Relaxed structures from a DFT study of the Si vacancy at the Lomer edge dislocation in Si (Fd-3m)

They can include metastable forms and reference structures, such as a clean host or a free molecule. Learned potentials proposed many of the starting structures, and made any amorphous part.

The defect in the dipole's cell (Si559, charge -2), relaxed in r2SCAN:
559
Lattice="19.118 -19.3038 -1.9265 19.1181 19.3038 1.9234 0 0 15.3992" pbc="T T T"
Si 19.137 -17.236 0.008
Si 21.182 -15.864 0.002
Si 17.305 -15.832 0.013
Si 15.895 -11.678 0.014
Si 19.629 -11.736 -0.001
Si 23.475 -11.728 -0.006
Si 12.094 -11.632 0.006
Si 25.454 -10.359 -0.008
Si 14.016 -10.34 -0.007
Si 17.784 -10.315 0.002
Si 21.556 -10.341 -0.008
Si 8.277 -6.478 -0.001
Si 12.119 -6.476 -0.002
Si 15.826 -6.318 -0.002
Si 19.54 -6.191 -0.01
Si 23.403 -6.154 -0.016
Si 27.349 -6.02 -0.011
Si 31.263 -6.015 0.001
Si 10.197 -5.242 -0.001
Si 6.494 -5.027 -0.001
Si 13.901 -5.024 -0.001
Si 17.583 -4.821 -0.009
Si 21.402 -4.797 -0.016
Si 25.294 -4.719 -0.02
Si 33.323 -4.716 0.014
Si 29.305 -4.546 -0.004
Si 9.009 -1.242 -0.001
Si 11.394 -1.238 0.001
Si 5.409 -0.764 0.002
Si 14.991 -0.763 -0.005
Si 1.531 -0.703 0.008
Si 18.851 -0.709 -0.01
Si 22.716 -0.664 -0.022
Si 35.881 -0.646 0.018
Si 26.656 -0.495 -0.008
Si 31.903 -0.404 0.075
Si 30.438 1.442 0.221
Si 27.97 2.924 1.573
Si 18.841 -18.59 1.933
Si 17.594 -14.486 1.934
Si 21.404 -14.494 1.925
Si 19.543 -13.105 1.925
Si 23.406 -13.132 1.92
Si 10.197 -9.03 1.916
Si 14.035 -9.039 1.915
Si 17.787 -8.98 1.927
Si 21.559 -8.949 1.916
Si 25.453 -8.922 1.915
Si 29.309 -8.913 1.92
Si 8.267 -7.76 1.92
Si 12.124 -7.757 1.92
Si 15.881 -7.641 1.919
Si 19.634 -7.559 1.916
Si 23.478 -7.558 1.91
Si 27.379 -7.467 1.915
Si 10.201 -3.993 1.924
Si 6.588 -3.723 1.923
Si 13.815 -3.72 1.924
Si 17.398 -3.462 1.914
Si 21.22 -3.428 1.907
Si 25.166 -3.316 1.9
Si 33.447 -3.311 1.935
Si 29.302 -3.078 1.918
Si 8.512 -2.478 1.923
Si 11.89 -2.477 1.925
Si 4.988 -2.101 1.926
Si 15.417 -2.099 1.92
Si 19.209 -2.054 1.914
Si 23.063 -2.014 1.902
Si 35.561 -2.009 1.935
Si 27.058 -1.855 1.904
Si 31.552 -1.852 1.933
Si 7.939 1.898 1.924
Si 12.46 1.9 1.925
Si 3.917 2.027 1.926
Si 16.466 2.031 1.923
Si 20.353 2.064 1.912
Si 24.218 2.122 1.887
Si 10.202 3.117 1.925
Si 6.037 3.346 1.923
Si 14.358 3.349 1.929
Si 18.321 3.44 1.922
Si 22.187 3.467 1.909
Si 25.816 3.78 1.856
Si 8.259 7.492 1.922
Si 12.127 7.493 1.926
Si 16.028 7.578 1.927
Si 19.871 7.567 1.922
Si 23.606 7.623 1.904
Si 27.407 7.671 1.911
Si 10.195 8.938 1.924
Si 14.053 8.945 1.928
Si 17.947 8.963 1.928
Si 21.718 8.987 1.917
Si 25.484 8.961 1.925
Si 29.31 8.98 1.921
Si 23.688 12.982 1.921
Si 19.971 13.114 1.925
Si 16.099 13.155 1.933
Si 18.107 14.506 1.931
Si 21.932 14.479 1.925
Si 15.872 -12.968 1.955
Si 34.385 2.127 1.953
Si 32.789 3.785 1.984
Si 30.631 2.934 2.266
Si 28.168 1.436 3.618
Si 29.541 4.865 3.646
Si 27.592 6.24 3.725
Si 23.479 -11.728 3.844
Si 25.457 -10.359 3.842
Si 14.039 -10.321 3.843
Si 21.561 -10.341 3.842
Si 8.279 -6.481 3.844
Si 12.12 -6.479 3.845
Si 15.826 -6.32 3.844
Si 19.541 -6.193 3.84
Si 23.404 -6.154 3.831
Si 27.35 -6.019 3.836
Si 31.265 -6.017 3.848
Si 10.198 -5.243 3.847
Si 6.496 -5.029 3.846
Si 13.902 -5.026 3.848
Si 17.583 -4.823 3.839
Si 21.403 -4.798 3.833
Si 25.295 -4.719 3.823
Si 29.309 -4.546 3.842
Si 9.011 -1.244 3.849
Si 14.994 -0.765 3.844
Si 18.855 -0.712 3.838
Si 22.73 -0.658 3.818
Si 31.948 -0.489 3.845
Si 26.701 -0.41 3.762
Si 7.551 0.545 3.85
Si 16.797 0.679 3.849
Si 20.666 0.715 3.838
Si 24.536 0.788 3.817
Si 10.201 4.58 3.849
Si 6.179 4.745 3.848
Si 18.119 4.808 3.845
Si 21.951 4.814 3.834
Si 25.644 5.023 3.806
Si 8.241 6.044 3.847
Si 19.988 6.195 3.843
Si 23.706 6.308 3.824
Si 21.72 10.322 3.842
Si 25.471 10.265 3.836
Si 19.874 11.745 3.849
Si 23.625 11.662 3.844
Si 22.119 15.84 3.849
Si 19.205 -17.248 3.859
Si 21.222 -15.864 3.851
Si 17.397 -15.84 3.861
Si 15.91 -11.667 3.877
Si 19.636 -11.736 3.851
Si 12.112 -11.592 3.856
Si 17.796 -10.307 3.86
Si 33.325 -4.717 3.856
Si 11.396 -1.241 3.852
Si 5.412 -0.765 3.85
Si 1.538 -0.706 3.853
Si 35.895 -0.653 3.857
Si 12.857 0.549 3.85
Si 3.603 0.669 3.852
Si 34.082 0.776 3.872
Si 30.5 1.314 3.947
Si 14.222 4.747 3.852
Si 33.075 5.059 3.897
Si 12.163 6.047 3.851
Si 16.116 6.175 3.851
Si 31.229 6.414 3.861
Si 14.049 10.383 3.852
Si 17.947 10.357 3.852
Si 16.028 11.748 3.855
Si 12.126 11.838 3.851
Si 18.286 15.878 3.856
Si 20.308 17.25 3.853
Si 25.184 -3.29 5.72
Si 23.07 -2.007 5.745
Si 27.083 -1.81 5.71
Si 24.105 2.107 5.75
Si 27.66 2.509 5.654
Si 25.714 3.718 5.73
Si 23.626 7.616 5.748
Si 27.473 7.61 5.658
Si 25.532 8.916 5.715
Si 18.854 -18.593 5.783
Si 17.587 -14.482 5.786
Si 21.403 -14.492 5.776
Si 19.539 -13.102 5.778
Si 23.405 -13.13 5.771
Si 15.834 -12.99 5.797
Si 10.194 -9.028 5.766
Si 14.044 -9.028 5.772
Si 17.791 -8.976 5.784
Si 21.561 -8.948 5.765
Si 25.455 -8.922 5.764
Si 29.311 -8.913 5.769
Si 8.267 -7.759 5.768
Si 12.125 -7.759 5.768
Si 15.888 -7.634 5.773
Si 19.638 -7.556 5.77
Si 23.479 -7.557 5.757
Si 27.38 -7.466 5.763
Si 10.202 -3.998 5.775
Si 6.59 -3.726 5.772
Si 13.816 -3.723 5.774
Si 17.396 -3.47 5.767
Si 21.225 -3.424 5.752
Si 33.448 -3.311 5.778
Si 29.307 -3.072 5.76
Si 8.513 -2.481 5.773
Si 11.891 -2.481 5.776
Si 4.99 -2.103 5.775
Si 15.418 -2.101 5.77
Si 19.208 -2.058 5.765
Si 35.563 -2.006 5.782
Si 31.552 -1.852 5.773
Si 7.948 1.897 5.774
Si 12.455 1.899 5.774
Si 3.945 2.023 5.777
Si 16.447 2.029 5.772
Si 20.302 2.058 5.76
Si 34.525 2.106 5.796
Si 10.205 3.116 5.775
Si 6.052 3.345 5.773
Si 14.35 3.348 5.778
Si 18.293 3.439 5.772
Si 22.117 3.46 5.762
Si 32.929 3.727 5.806
Si 29.358 4.015 5.774
Si 8.262 7.492 5.771
Si 12.13 7.493 5.774
Si 16.034 7.577 5.774
Si 19.882 7.565 5.767
Si 10.198 8.938 5.772
Si 14.057 8.944 5.776
Si 17.955 8.962 5.774
Si 21.733 8.982 5.761
Si 29.316 8.99 5.763
Si 23.688 12.984 5.764
Si 19.972 13.114 5.773
Si 16.1 13.154 5.779
Si 18.107 14.506 5.779
Si 21.932 14.48 5.772
Si 31.012 2.47 5.905
Si 28.124 1.249 7.596
Si 25.493 10.237 7.646
Si 19.201 -17.247 7.708
Si 21.219 -15.864 7.701
Si 17.391 -15.84 7.71
Si 15.895 -11.68 7.721
Si 19.634 -11.734 7.703
Si 23.477 -11.726 7.695
Si 12.125 -11.557 7.727
Si 25.456 -10.357 7.692
Si 14.047 -10.297 7.713
Si 17.785 -10.317 7.708
Si 21.56 -10.338 7.693
Si 8.277 -6.487 7.698
Si 12.119 -6.485 7.697
Si 15.816 -6.336 7.712
Si 19.542 -6.19 7.691
Si 23.409 -6.146 7.671
Si 27.35 -6.018 7.683
Si 31.265 -6.017 7.695
Si 10.198 -5.25 7.699
Si 6.497 -5.032 7.696
Si 13.9 -5.029 7.699
Si 17.575 -4.833 7.697
Si 21.404 -4.793 7.681
Si 25.303 -4.706 7.657
Si 33.325 -4.716 7.705
Si 29.308 -4.547 7.686
Si 9.011 -1.247 7.698
Si 11.395 -1.242 7.7
Si 5.416 -0.768 7.701
Si 14.99 -0.766 7.693
Si 1.545 -0.711 7.705
Si 18.848 -0.714 7.687
Si 22.714 -0.669 7.673
Si 35.904 -0.66 7.712
Si 26.656 -0.528 7.667
Si 31.963 -0.541 7.722
Si 7.553 0.544 7.699
Si 12.854 0.549 7.699
Si 3.609 0.668 7.702
Si 16.791 0.68 7.699
Si 20.653 0.715 7.686
Si 24.518 0.773 7.674
Si 34.097 0.772 7.719
Si 10.199 4.58 7.699
Si 6.179 4.746 7.698
Si 14.215 4.747 7.701
Si 18.103 4.809 7.695
Si 21.917 4.817 7.686
Si 25.61 5.019 7.659
Si 33.025 5.025 7.729
Si 29.323 5.245 7.707
Si 8.24 6.046 7.698
Si 12.159 6.049 7.702
Si 16.106 6.178 7.701
Si 19.966 6.201 7.695
Si 23.677 6.304 7.672
Si 27.399 6.462 7.665
Si 31.241 6.472 7.725
Si 21.726 10.319 7.685
Si 14.051 10.382 7.7
Si 17.95 10.356 7.699
Si 23.643 11.642 7.67
Si 16.031 11.748 7.703
Si 19.879 11.744 7.695
Si 12.128 11.837 7.699
Si 22.121 15.839 7.698
Si 18.286 15.879 7.703
Si 20.311 17.251 7.702
Si 30.498 1.232 7.799
Si 27.614 2.478 9.523
Si 18.849 -18.593 9.631
Si 17.575 -14.483 9.635
Si 21.396 -14.492 9.627
Si 19.53 -13.104 9.627
Si 23.399 -13.131 9.621
Si 15.816 -12.996 9.645
Si 10.196 -9.027 9.63
Si 17.783 -8.981 9.632
Si 21.56 -8.943 9.615
Si 25.452 -8.918 9.615
Si 29.308 -8.91 9.62
Si 8.264 -7.76 9.628
Si 12.123 -7.757 9.628
Si 15.866 -7.658 9.648
Si 19.631 -7.557 9.618
Si 23.481 -7.547 9.606
Si 27.378 -7.462 9.615
Si 10.2 -3.998 9.623
Si 6.588 -3.728 9.622
Si 13.813 -3.723 9.624
Si 17.396 -3.464 9.614
Si 21.219 -3.428 9.605
Si 25.159 -3.332 9.591
Si 33.456 -3.328 9.642
Si 29.303 -3.096 9.618
Si 8.511 -2.483 9.622
Si 11.889 -2.481 9.625
Si 4.99 -2.104 9.625
Si 15.415 -2.101 9.619
Si 19.207 -2.056 9.613
Si 23.062 -2.017 9.6
Si 35.566 -2.013 9.636
Si 27.053 -1.887 9.593
Si 31.559 -1.886 9.643
Si 7.947 1.897 9.624
Si 12.451 1.899 9.623
Si 3.943 2.023 9.627
Si 16.439 2.029 9.621
Si 20.288 2.057 9.609
Si 24.084 2.103 9.597
Si 34.519 2.106 9.642
Si 10.202 3.116 9.625
Si 6.05 3.345 9.623
Si 14.344 3.349 9.628
Si 18.283 3.44 9.622
Si 22.1 3.46 9.611
Si 25.689 3.719 9.584
Si 29.303 3.985 9.62
Si 8.26 7.494 9.622
Si 12.126 7.495 9.625
Si 16.025 7.58 9.625
Si 19.865 7.571 9.619
Si 23.605 7.621 9.597
Si 27.376 7.744 9.591
Si 10.195 8.941 9.623
Si 14.052 8.948 9.627
Si 17.942 8.969 9.627
Si 21.716 8.986 9.611
Si 25.453 9.004 9.606
Si 29.309 9.006 9.621
Si 23.699 12.965 9.604
Si 19.972 13.114 9.62
Si 16.1 13.155 9.628
Si 18.108 14.507 9.626
Si 21.941 14.468 9.615
Si 14.015 -9.064 9.672
Si 30.994 2.48 9.715
Si 32.917 3.724 9.655
Si 28.107 1.228 11.439
Si 23.469 -11.727 11.545
Si 25.45 -10.358 11.542
Si 21.551 -10.339 11.542
Si 19.541 -6.19 11.54
Si 23.404 -6.152 11.535
Si 27.349 -6.019 11.542
Si 6.493 -5.029 11.549
Si 17.584 -4.819 11.542
Si 21.403 -4.794 11.534
Si 25.295 -4.717 11.53
Si 9.009 -1.246 11.547
Si 11.393 -1.242 11.549
Si 14.987 -0.765 11.543
Si 18.844 -0.714 11.536
Si 22.707 -0.671 11.523
Si 26.641 -0.546 11.515
Si 7.55 0.544 11.549
Si 12.851 0.55 11.549
Si 16.788 0.68 11.547
Si 20.648 0.715 11.535
Si 24.509 0.77 11.522
Si 10.195 4.581 11.549
Si 6.174 4.746 11.548
Si 18.095 4.81 11.546
Si 21.905 4.818 11.535
Si 25.587 5.021 11.511
Si 29.29 5.244 11.533
Si 8.236 6.046 11.548
Si 19.957 6.202 11.544
Si 23.66 6.309 11.521
Si 27.371 6.47 11.516
Si 21.714 10.328 11.535
Si 25.463 10.273 11.547
Si 23.619 11.669 11.545
Si 19.869 11.751 11.546
Si 22.126 15.829 11.546
Si 19.189 -17.247 11.557
Si 21.209 -15.865 11.551
Si 17.375 -15.841 11.558
Si 15.875 -11.683 11.569
Si 19.62 -11.736 11.552
Si 13.968 -10.384 11.603
Si 17.769 -10.319 11.556
Si 8.277 -6.48 11.551
Si 12.118 -6.478 11.552
Si 15.827 -6.316 11.554
Si 31.263 -6.014 11.554
Si 10.197 -5.243 11.55
Si 13.9 -5.025 11.551
Si 33.316 -4.703 11.579
Si 29.306 -4.547 11.552
Si 5.412 -0.767 11.55
Si 1.542 -0.712 11.554
Si 35.898 -0.658 11.562
Si 31.949 -0.523 11.57
Si 3.605 0.668 11.551
Si 34.088 0.775 11.567
Si 30.481 1.253 11.642
Si 14.211 4.748 11.551
Si 33.003 5.022 11.581
Si 12.155 6.049 11.552
Si 16.1 6.179 11.551
Si 31.213 6.464 11.576
Si 14.046 10.387 11.552
Si 17.939 10.364 11.553
Si 12.124 11.843 11.552
Si 16.021 11.759 11.56
Si 18.289 15.874 11.556
Si 20.316 17.243 11.551
Si 12.028 -11.692 11.66
Si 27.597 2.468 13.333
Si 24.078 2.103 13.443
Si 25.677 3.722 13.434
Si 23.589 7.633 13.441
Si 18.833 -18.588 13.483
Si 17.544 -14.486 13.485
Si 21.38 -14.493 13.476
Si 19.51 -13.108 13.477
Si 23.39 -13.132 13.47
Si 15.789 -12.991 13.493
Si 10.193 -9.03 13.479
Si 14.037 -9.036 13.481
Si 17.787 -8.979 13.476
Si 21.559 -8.948 13.466
Si 25.452 -8.922 13.466
Si 29.308 -8.913 13.471
Si 8.266 -7.759 13.476
Si 12.122 -7.759 13.476
Si 15.883 -7.639 13.474
Si 19.634 -7.558 13.466
Si 23.478 -7.556 13.46
Si 27.378 -7.467 13.467
Si 10.2 -3.993 13.474
Si 6.586 -3.723 13.474
Si 13.814 -3.718 13.474
Si 17.398 -3.46 13.466
Si 21.219 -3.426 13.457
Si 25.165 -3.315 13.456
Si 33.429 -3.285 13.514
Si 29.298 -3.071 13.476
Si 8.51 -2.478 13.474
Si 11.888 -2.476 13.476
Si 4.986 -2.101 13.476
Si 15.416 -2.097 13.47
Si 19.208 -2.051 13.465
Si 23.062 -2.012 13.454
Si 35.554 -2.001 13.493
Si 27.058 -1.854 13.464
Si 31.526 -1.808 13.528
Si 7.943 1.897 13.474
Si 12.449 1.899 13.473
Si 3.936 2.024 13.476
Si 16.438 2.029 13.471
Si 20.285 2.056 13.458
Si 34.5 2.111 13.49
Si 10.199 3.116 13.475
Si 6.045 3.345 13.473
Si 14.342 3.349 13.478
Si 18.28 3.44 13.472
Si 22.094 3.461 13.46
Si 32.893 3.723 13.51
Si 29.249 4.014 13.466
Si 8.256 7.493 13.471
Si 12.124 7.494 13.475
Si 16.023 7.58 13.476
Si 19.863 7.57 13.47
Si 27.389 7.71 13.461
Si 10.192 8.94 13.473
Si 14.049 8.948 13.477
Si 17.941 8.967 13.476
Si 21.705 8.996 13.458
Si 25.461 8.98 13.475
Si 29.302 8.99 13.479
Si 23.687 12.981 13.475
Si 19.969 13.115 13.476
Si 16.093 13.163 13.493
Si 18.105 14.509 13.484
Si 21.931 14.479 13.477
Si 30.949 2.51 13.584
Si 28.107 1.308 15.288
Si 25.538 5.056 15.342
Si 7.548 0.546 15.399
Si 12.854 0.552 15.399
Si 3.598 0.669 15.401
Si 16.794 0.681 15.398
Si 20.659 0.718 15.385
Si 24.524 0.773 15.367
Si 34.069 0.792 15.424
Si 10.193 4.581 15.399
Si 6.168 4.746 15.398
Si 14.211 4.747 15.402
Si 18.094 4.808 15.397
Si 21.898 4.814 15.386
Si 32.969 5.027 15.434
Si 8.232 6.045 15.397
Si 12.154 6.048 15.402
Si 16.099 6.177 15.402
Si 19.953 6.2 15.396
Si 23.622 6.331 15.363
Si 27.385 6.41 15.38
Si 21.72 10.322 15.391
Si 25.473 10.262 15.403
Si 14.048 10.383 15.403
Si 17.946 10.357 15.403
Si 16.028 11.748 15.408
Si 19.874 11.745 15.399
Si 23.626 11.66 15.399
Si 12.125 11.839 15.403
Si 22.116 15.842 15.402
Si 18.279 15.882 15.41
Si 20.305 17.253 15.405
Si 31.019 6.242 15.514
Si 29.073 4.861 15.596
